Relaxed point defects in LaPrRu2Ni8 (Pmm2)

Each is one defect in a periodic cell, named by the atoms that it adds and removes. Nearby atoms may have rearranged, and its site needn't be the most stable one. Unless it was free, the lattice is the bulk crystal's, which may come from another functional.

One interstitial H atom (HLa4Ni32Pr4Ru8, net moment 24.8 μB), relaxed in r2SCAN with the lattice free:
49
Lattice="5.0963 7.9836 0.0006 -5.0964 7.9836 -0.0005 -5.0954 -0.0001 8.7553" pbc="T T T"
Ni -2.539 5.965 0.024
Ni 2.558 5.964 0.03
La -4.917 7.969 0.012
La 0.122 7.969 0.01
Ni -2.539 9.973 0.024
Ni 2.558 9.974 0.03
Ni -2.761 3.978 1.447
Ni -2.329 7.969 1.423
Ni 2.784 7.969 1.42
Ni -2.761 11.959 1.447
Ni -1.302 2.082 2.175
Ni -1.302 5.876 2.173
Ni -3.787 6.078 2.179
Ni 1.308 6.083 2.169
Ni -3.787 9.86 2.179
Ni 1.308 9.855 2.169
Ni -1.302 10.062 2.174
Ni -1.302 13.856 2.175
Ru 0.19 3.982 2.882
Ru -5.294 7.969 2.934
Ru -0.184 7.969 2.945
Ru 0.19 11.956 2.882
Pr -2.672 7.969 4.345
Pr -2.413 3.979 4.362
Ni -5.103 5.948 4.383
Ni 0.006 5.951 4.396
Pr 2.396 7.969 4.352
Ni -5.103 9.989 4.383
Ni 0.006 9.987 4.396
Pr -2.413 11.959 4.363
Ni -4.857 3.988 5.838
Ni -5.364 7.969 5.769
Ni -0.208 7.969 5.795
Ni -4.857 11.95 5.838
Ni -3.824 1.867 6.517
Ni -6.367 5.856 6.51
Ni -1.244 5.854 6.515
Ni -3.831 6.095 6.522
H -3.844 7.969 6.517
Ni -3.831 9.843 6.522
Ni -6.367 10.082 6.51
Ni -1.245 10.084 6.515
Ni -3.824 14.07 6.517
Ru -2.759 3.984 7.313
Ru -7.417 7.969 7.324
Ru -2.759 11.954 7.313
Ru -2.235 7.969 7.356
La -5.224 3.976 8.731
La -5.224 11.962 8.731
